Relaxed crystal structures

V3Al3B12H (P-62m), no spin, relaxed in r2SCAN:
{"group": "P-62m", "cell": {"a": 5.123, "c": 6.591}, "sites": [["H", "1a", 0, 0, 0], ["V", "3f", 0.3437, 0, 0], ["Al", "3g", 0.3371, 0, 0.5], ["B", "2e", 0, 0, 0.2566], ["B", "4h", "1/3", "2/3", 0.2495], ["B", "6i", 0.6659, 0, 0.2514]]}

TaAlB4 (Immm), relaxed in r2SCAN:
{"group": "Immm", "cell": {"a": 2.99, "b": 5.184, "c": 6.87}, "sites": [["Ta", "2a", 0, 0, 0], ["Al", "2c", 0.5, 0.5, 0], ["B", "8l", 0, 0.335, 0.2448]]}

Ta2NbAl3B12 (P6/mmm), relaxed in r2SCAN:
{"group": "P6/mmm", "cell": {"a": 5.188, "c": 6.829}, "sites": [["Nb", "1a", 0, 0, 0], ["Ta", "2c", "1/3", "2/3", 0], ["Al", "1b", 0, 0, 0.5], ["Al", "2d", "1/3", "2/3", 0.5], ["B", "12n", 0.3334, 0, 0.2606]]}

Ti2TaAl9 (I4/mmm), relaxed in r2SCAN:
{"group": "I4/mmm", "cell": {"a": 3.826, "c": 25.731}, "sites": [["Ta", "2a", 0, 0, 0], ["Ti", "4e", 0, 0, 0.3335], ["Al", "2b", 0, 0, 0.5], ["Al", "4e", 0, 0, 0.1679], ["Al", "4d", 0, 0.5, 0.25], ["Al", "8g", 0, 0.5, 0.0837]]}

VAlB4 (Cmcm), relaxed in r2SCAN:
{"group": "Cmcm", "cell": {"a": 6.439, "b": 5.92, "c": 5.124}, "sites": [["V", "4c", 0, 0.126, 0.25], ["Al", "4c", 0, 0.6271, 0.25], ["B", "16h", 0.2511, 0.1237, 0.5823]]}

TaAlB4 (Cmcm), no spin, relaxed in r2SCAN:
{"group": "Cmcm", "cell": {"a": 6.857, "b": 5.978, "c": 5.184}, "sites": [["Ta", "4c", 0, 0.1256, 0.25], ["Al", "4c", 0, 0.6239, 0.25], ["B", "16h", 0.2545, 0.1235, 0.5824]]}

TaVAl2B8 (Pmma), relaxed in r2SCAN:
{"group": "Pmma", "cell": {"a": 5.16, "b": 6.644, "c": 5.949}, "sites": [["Ta", "2e", 0.25, 0, 0.1262], ["Al", "2e", 0.25, 0, 0.6228], ["V", "2f", 0.25, 0.5, 0.6265], ["Al", "2f", 0.25, 0.5, 0.1287], ["B", "8l", 0.5829, 0.2608, 0.1247], ["B", "8l", 0.582, 0.2555, 0.6226]]}
